Relaxed structures: Zn(0001) on SiO2(0001) (quartz structure)

The metal film is strained to fit the substrate, and the learned potential PET-MAD placed it. DFT then relaxed the substrate's upper half and the film's two nearest planes, with the rest of the film rigid.

The substrate's slab alone (72 O and 36 Si atoms), relaxed in r2SCAN+rVV10:
108
Lattice="-4.8728 8.4399 0 -9.7456 0 0 0 0 34.9413" pbc="T T F"
O -9.951 3.939 5.5
O -5.078 3.939 5.5
O -12.387 8.159 5.5
O -7.515 8.159 5.5
O -7.899 2.287 5.584
O -3.026 2.287 5.584
O -10.335 6.507 5.584
O -5.462 6.507 5.584
O -9.962 0.677 5.731
O -5.089 0.677 5.731
O -12.398 4.896 5.731
O -7.525 4.896 5.731
Si -8.489 3.673 6.125
Si -3.616 3.673 6.125
Si -10.925 7.893 6.125
Si -6.052 7.893 6.125
Si -8.427 0.877 6.151
Si -3.554 0.877 6.151
Si -10.864 5.097 6.151
Si -5.991 5.097 6.151
O -8.633 3.557 7.739
O -3.76 3.557 7.739
O -11.069 7.777 7.739
O -6.196 7.777 7.739
O -8.295 0.825 7.778
O -3.422 0.825 7.778
O -10.732 5.045 7.778
O -5.859 5.045 7.778
Si -9.812 4.088 8.711
Si -4.939 4.088 8.711
Si -12.248 8.308 8.711
Si -7.375 8.308 8.711
O -10.775 2.926 9.27
O -5.902 2.926 9.27
O -13.211 7.146 9.27
O -8.338 7.146 9.27
O -6.67 0.557 9.984
O -1.797 0.557 9.984
O -9.106 4.777 9.984
O -4.233 4.777 9.984
Si -6.011 1.922 10.525
Si -1.138 1.922 10.525
Si -8.447 6.142 10.525
Si -3.575 6.142 10.525
O -9.405 1.703 11.128
O -4.532 1.703 11.128
O -11.841 5.923 11.128
O -6.968 5.923 11.128
O -6.96 2.487 11.707
O -2.087 2.487 11.707
O -9.397 6.707 11.707
O -4.524 6.707 11.707
Si -8.44 2.261 12.306
Si -3.567 2.261 12.306
Si -10.877 6.481 12.306
Si -6.004 6.481 12.306
O -8.932 3.669 12.927
O -4.059 3.669 12.927
O -11.368 7.889 12.927
O -6.495 7.889 12.927
O -8.433 1.137 13.474
O -3.561 1.137 13.474
O -10.87 5.357 13.474
O -5.997 5.357 13.474
Si -9.93 4.202 14.089
Si -5.057 4.202 14.089
Si -12.366 8.422 14.089
Si -7.493 8.422 14.089
O -10.777 2.94 14.622
O -5.904 2.94 14.622
O -13.214 7.16 14.622
O -8.341 7.16 14.622
O -6.703 0.588 15.357
O -1.831 0.588 15.357
O -9.14 4.808 15.357
O -4.267 4.808 15.357
Si -6.163 2.003 15.905
Si -1.29 2.003 15.905
Si -8.599 6.223 15.905
Si -3.726 6.223 15.905
O -9.749 1.682 16.839
O -4.877 1.682 16.839
O -12.186 5.902 16.839
O -7.313 5.902 16.839
O -7.207 2.772 16.874
O -2.334 2.772 16.874
O -9.643 6.992 16.874
O -4.77 6.992 16.874
Si -9.64 1.601 18.464
Si -4.767 1.601 18.464
Si -7.186 2.949 18.487
Si -2.313 2.949 18.487
Si -12.076 5.821 18.464
Si -7.203 5.821 18.464
Si -9.622 7.169 18.487
Si -4.75 7.169 18.487
O -9.046 0.174 18.89
O -4.173 0.174 18.89
O -11.482 4.394 18.89
O -6.609 4.394 18.89
O -8.683 2.767 19.026
O -3.81 2.767 19.026
O -11.119 6.987 19.026
O -6.246 6.987 19.026
O -6.226 1.814 19.114
O -1.353 1.814 19.114
O -8.663 6.034 19.114
O -3.79 6.034 19.114

The strained film alone (52 Zn atoms), relaxed in r2SCAN+rVV10:
52
Lattice="-4.8728 8.4399 0 -9.7456 0 0 0 0 34.9413" pbc="T T F"
Zn -0.862 0.577 21.597
Zn -7.984 1.226 21.597
Zn -5.36 1.875 21.597
Zn -2.736 2.524 21.597
Zn -9.858 3.173 21.597
Zn -7.234 3.823 21.597
Zn -4.61 4.472 21.597
Zn -11.732 5.121 21.597
Zn -9.108 5.77 21.597
Zn -6.484 6.42 21.597
Zn -13.606 7.069 21.597
Zn -10.982 7.718 21.597
Zn -8.359 8.367 21.597
Zn -4.985 0.359 23.892
Zn -2.361 1.009 23.892
Zn -9.483 1.658 23.892
Zn -6.859 2.307 23.892
Zn -4.235 2.956 23.892
Zn -11.357 3.606 23.892
Zn -8.733 4.255 23.892
Zn -6.11 4.904 23.892
Zn -3.486 5.553 23.892
Zn -10.608 6.202 23.892
Zn -7.984 6.852 23.892
Zn -5.36 7.501 23.892
Zn -12.482 8.15 23.892
Zn -0.862 0.577 26.099
Zn -7.984 1.226 26.099
Zn -5.36 1.875 26.099
Zn -2.736 2.524 26.099
Zn -9.858 3.173 26.099
Zn -7.234 3.823 26.099
Zn -4.61 4.472 26.099
Zn -11.732 5.121 26.099
Zn -9.108 5.77 26.099
Zn -6.484 6.42 26.099
Zn -13.606 7.069 26.099
Zn -10.982 7.718 26.099
Zn -8.358 8.367 26.099
Zn -4.985 0.36 28.469
Zn -2.361 1.009 28.469
Zn -9.483 1.659 28.469
Zn -6.859 2.308 28.469
Zn -4.235 2.957 28.469
Zn -11.357 3.606 28.469
Zn -8.733 4.255 28.469
Zn -6.109 4.905 28.469
Zn -3.486 5.554 28.469
Zn -10.607 6.203 28.469
Zn -7.984 6.852 28.469
Zn -5.36 7.501 28.469
Zn -12.482 8.151 28.469
